Relaxed surfaces of Sr3RhSn3 (C2/m)

Miller indices refer to the conventional cell with roughly a = 11.9 Å, b = 4.8 Å, c = 15.9 Å, beta = 109.5°. A slab's termination, or an adsorbate's site, needn't be the most stable one. Unless it was free, the lattice is the bulk crystal's, which may come from another functional.

A (71-3) slab (14 Rh, 42 Sn and 42 Sr atoms), relaxed in r2SCAN+rVV10:
98
Lattice="15.0008 0 0 -2.9206 17.5302 0 0 0 26.6914" pbc="T T F"
Sn 11.301 15.469 7.525
Sr 1.224 0.693 7.777
Sr 8.565 17.496 7.76
Sr 5.663 1.635 7.992
Sn 1.216 16.206 8.017
Sn 5.328 17.127 8.258
Rh 6.472 14.882 8.678
Sn 13.471 2.37 9.13
Sr 11.735 12.536 9.221
Sn 9.044 14.482 9.175
Sr 10.722 4.475 9.344
Sn -1.312 15.192 9.284
Sn 3.147 3.088 9.448
Sr 0.394 5.194 9.404
Sr 1.356 13.194 9.371
Sr 4.811 6.06 9.493
Sr 7.266 11.65 9.533
Rh 3.409 15.868 9.46
Sn 7.469 4.065 9.606
Rh 8.716 1.746 9.735
Sn 4.577 13.507 9.773
Sn 11.176 1.428 10.808
Sn 12.74 6.783 10.811
Sr 11.02 16.823 10.814
Sn 0.774 2.118 10.943
Rh 5.487 2.859 10.906
Sr 3.457 0.054 11.001
Sr 10.022 8.807 10.955
Sn 6.75 0.501 11.057
Rh 8.103 6.13 11.076
Sn 2.338 7.47 11.115
Sn 6.733 8.411 11.071
Sr -0.386 9.563 11.079
Sr 3.952 10.382 11.117
Sr 6.624 16.041 11.238
Sr 13.157 3.712 12.43
Sn 10.429 5.816 12.423
Sn 11.948 11.246 12.401
Sr 2.747 4.405 12.508
Sn 6.049 5.033 12.46
Rh 4.686 7.331 12.472
Rh 7.36 10.569 12.495
Sr 9.218 13.323 12.511
Sr 8.722 2.906 12.622
Sn 0.026 6.52 12.645
Sr -1.194 14.092 12.607
Sr 3.182 14.919 12.589
Sn 1.535 11.974 12.703
Sn 5.851 12.785 12.653
Sn 5.328 9.474 14.038
Sn 9.643 10.285 13.989
Sn 11.152 15.739 14.046
Sr 5.377 1.822 14.069
Sr 7.997 7.339 14.103
Sr 12.373 8.167 14.084
Sr 11.352 0.323 14.183
Sr 1.96 8.935 14.18
Rh 3.818 11.69 14.196
Rh 6.492 14.927 14.22
Sn 5.13 17.226 14.231
Sr 0.942 1.017 14.261
Sn -0.77 11.013 14.29
Sn 0.75 16.442 14.268
Sr 4.555 6.218 15.454
Sn 7.349 4.227 15.635
Sr 7.226 11.876 15.574
Sr 11.565 12.695 15.612
Sn 4.446 13.848 15.62
Sn 8.841 14.788 15.577
Rh 3.076 16.128 15.616
Sn 13.325 2.611 15.748
Sr 10.642 4.675 15.69
Sr 1.156 13.452 15.736
Rh 8.612 1.869 15.786
Sn 2.923 3.301 15.883
Sr 0.159 5.435 15.877
Sn -1.561 15.476 15.881
Sn 6.601 8.752 16.918
Rh 5.383 2.982 16.956
Sn 6.63 0.664 17.085
Sn 10.952 1.641 17.244
Rh 7.77 6.39 17.231
Sr 3.913 10.609 17.159
Sr 6.368 16.199 17.198
Sr 3.377 0.254 17.347
Sr 9.822 9.065 17.321
Sr 10.784 17.064 17.287
Sn 12.49 7.067 17.408
Sn 2.134 7.777 17.516
Sr -0.557 9.723 17.471
Sn 0.628 2.358 17.562
Rh 4.706 7.376 18.013
Sn 5.85 5.132 18.434
Sr 8.436 3.093 18.7
Sn 9.963 6.053 18.675
Sr 12.875 4.036 18.914
Sr 2.613 4.763 18.931
Sn -0.122 6.79 19.166
